Relaxed structures from a DFT study of a free-standing (100) film of 6 cation layers cut from antipolar orthorhombic (Pbca) Hf0.5Zr0.5O2; indexed on a 10.0 × 5.2 × 5.1 Å cell, Hf and Zr in alternate planes, in-plane lattice relaxed, with areas as cut, bare

They can include metastable forms, forms that only their symmetry keeps from distorting, and reference structures, such as a clean host or a free molecule. Many lattices were held, and may come from another functional. Learned potentials proposed many of the starting structures, and made any amorphous part.

A film (6 Hf, 24 O and 6 Zr atoms), relaxed in r2SCAN+rVV10 with the lattice free:
36
Lattice="5.1227 -0.0003 0 -0.0003 5.2111 0 0 0 28.2" pbc="T T F"
O 2.136 3.477 6.987
O 4.705 4.413 6.996
Zr 3.783 2.964 7.946
Hf 1.217 4.884 8.041
O 2.535 1.199 8.805
O 5.117 1.399 8.809
O 0.048 3.884 9.422
O 2.596 3.921 9.423
Hf 1.303 2.374 10.244
Zr 3.858 0.23 10.254
O 0.657 0.67 11.208
O 3.199 1.961 11.187
O 0.681 3.262 11.997
O 3.228 4.581 12.023
Zr 3.877 2.792 12.946
Hf 1.319 5.009 12.952
O 0.015 1.234 13.867
O 2.557 1.356 13.865
O 2.573 3.84 14.333
O 0.031 3.962 14.335
Hf 1.269 2.404 15.248
Zr 3.833 0.187 15.255
O 1.907 0.657 16.203
O 4.482 1.977 16.177
O 1.931 3.276 16.992
O 4.512 4.567 17.013
Zr 3.852 2.836 17.946
Hf 1.284 4.98 17.957
O 2.54 1.279 18.778
O 5.115 1.316 18.777
O 0.054 3.806 19.395
O 2.595 4.006 19.392
Hf 1.371 2.28 20.16
Zr 3.927 0.36 20.255
O 0.453 0.872 21.213
O 3.006 1.809 21.204
